Relaxed structures from a DFT study of a free-standing 0.48 nm thick (111) film of Ta (Im-3m); 5 atomic layers

They can include metastable forms, forms that only their symmetry keeps from distorting, and reference structures, such as a clean host or a free molecule. Many lattices were held, and may come from another functional.

A film (5 Ta atoms), relaxed in PBEsol:
5
Lattice="4.6793 0 0 2.3396 4.0524 0 0 0 18.8" pbc="T T F"
Ta 2.34 1.351 7.74
Ta 0 0 8.545
Ta 4.679 2.702 9.4
Ta 2.34 1.351 10.255
Ta 0 0 11.06

A film (5 Ta atoms), relaxed in r2SCAN:
5
Lattice="4.6793 0 0 2.3396 4.0524 0 0 0 18.8" pbc="T T F"
Ta 2.34 1.351 7.73
Ta 0 0 8.519
Ta 4.679 2.702 9.4
Ta 2.34 1.351 10.281
Ta 0 0 11.07
